Relaxed structures from a DFT study of the aqueous oxidation of the Ge-Ge bond of Ge(GeH3)F2-GeH3 (a cluster model of germanium) by HO2⁻; 3 further explicit waters, multistep oxidation

They can include metastable forms and fragments. Learned potentials proposed many of the starting structures.

The reactants' complex (2 F, 3 Ge, 13 H and 5 O atoms, charge -1, singlet), relaxed in B3LYP-D4 in a continuum of water:
23
pbc="F F F"
F 3.032 -1.843 -0.917
Ge 1.825 -0.866 0.071
F 0.62 -0.804 -1.298
Ge 1.049 -2.514 1.705
Ge 2.922 1.31 0.248
O -2.16 0.466 -0.253
O -2.136 -0.907 -0.763
O -0.741 1.72 -2.126
O -4.61 1.293 -0.748
O -0.017 0.582 1.184
H 1.139 -1.88 3.102
H 1.942 -3.764 1.621
H -0.409 -2.864 1.367
H 4.348 1.201 -0.324
H 2.973 1.699 1.733
H 2.098 2.329 -0.552
H -1.195 -1.018 -1.01
H 0.038 1.142 -2.136
H -1.322 1.294 -1.428
H -3.671 0.975 -0.569
H -4.601 1.578 -1.674
H -0.227 0.337 2.096
H -0.898 0.535 0.673

The products' complex (2 F, 3 Ge, 13 H and 5 O atoms, charge -1, singlet), relaxed in B3LYP-D4 in a continuum of water:
23
pbc="F F F"
F -0.491 0.483 -2.842
Ge 0.328 0.62 -1.132
F 1.192 0.56 0.631
Ge 1.35 2.796 -1.506
Ge -1.759 1.13 1.267
O 0.548 -3.047 0.266
O -1.284 0.421 -0.339
O 1.164 -0.972 -1.455
O -2.103 -2.248 -0.319
O 1.157 -1.387 2.444
H 2.878 2.643 -1.41
H 0.865 3.757 -0.407
H 0.968 3.35 -2.89
H -3.286 1.285 1.157
H -1.38 0.14 2.379
H -1.058 2.487 1.433
H 0.816 -2.359 -0.389
H 0.943 -1.251 -2.358
H 0.731 -2.606 1.125
H -1.24 -2.649 -0.074
H -1.883 -1.292 -0.385
H 1.163 -0.634 1.804
H 0.38 -1.225 3

An intermediate (2 F, 3 Ge, 13 H and 5 O atoms, charge -1, singlet), relaxed in B3LYP-D4 in a continuum of water:
23
pbc="F F F"
F 0.525 -0.662 -1.73
Ge -0.999 0.528 -0.937
F -2.408 1.524 -0.123
Ge 0.718 2.242 -0.691
Ge -2.26 -0.113 -2.925
O 2.04 -2.222 -0.392
O 1.171 -2.399 0.749
O -1.088 -0.65 0.47
O 2.097 -0.619 2.518
O -0.314 0.637 2.726
H 0.178 3.515 -0.007
H 1.877 1.678 0.157
H 1.276 2.63 -2.076
H -2.367 -1.651 -2.993
H -3.683 0.484 -2.926
H -1.522 0.378 -4.188
H 1.564 -1.775 1.426
H -0.365 -1.311 0.431
H 1.496 -1.6 -0.963
H 1.255 -0.128 2.705
H 2.359 -1.01 3.366
H -0.691 0.173 1.932
H -0.86 0.349 3.473

An intermediate (2 F, 3 Ge, 13 H and 5 O atoms, charge -1, singlet), relaxed in B3LYP-D4 in a continuum of water:
23
pbc="F F F"
F -0.894 -0.163 0.703
Ge -0.358 0.302 -1.419
F 0.088 0.752 -3.201
Ge -0.548 -2.109 -1.736
Ge -1.958 2.101 -1.048
O 1.531 2.02 -0.391
O 1.371 0.637 -0.798
O 0.191 -2.146 2.027
O 2.612 -1.1 1.01
O 0.514 1.576 2.065
H 0.614 -2.805 -1.007
H -1.886 -2.591 -1.148
H -0.493 -2.449 -3.238
H -3.358 1.467 -0.945
H -1.64 2.842 0.261
H -1.935 3.091 -2.229
H 1.239 1.979 0.563
H 0.06 -1.946 2.966
H -0.281 -1.418 1.542
H 1.837 -1.528 1.434
H 2.204 -0.469 0.377
H 1.158 1.066 2.579
H -0.066 0.893 1.634
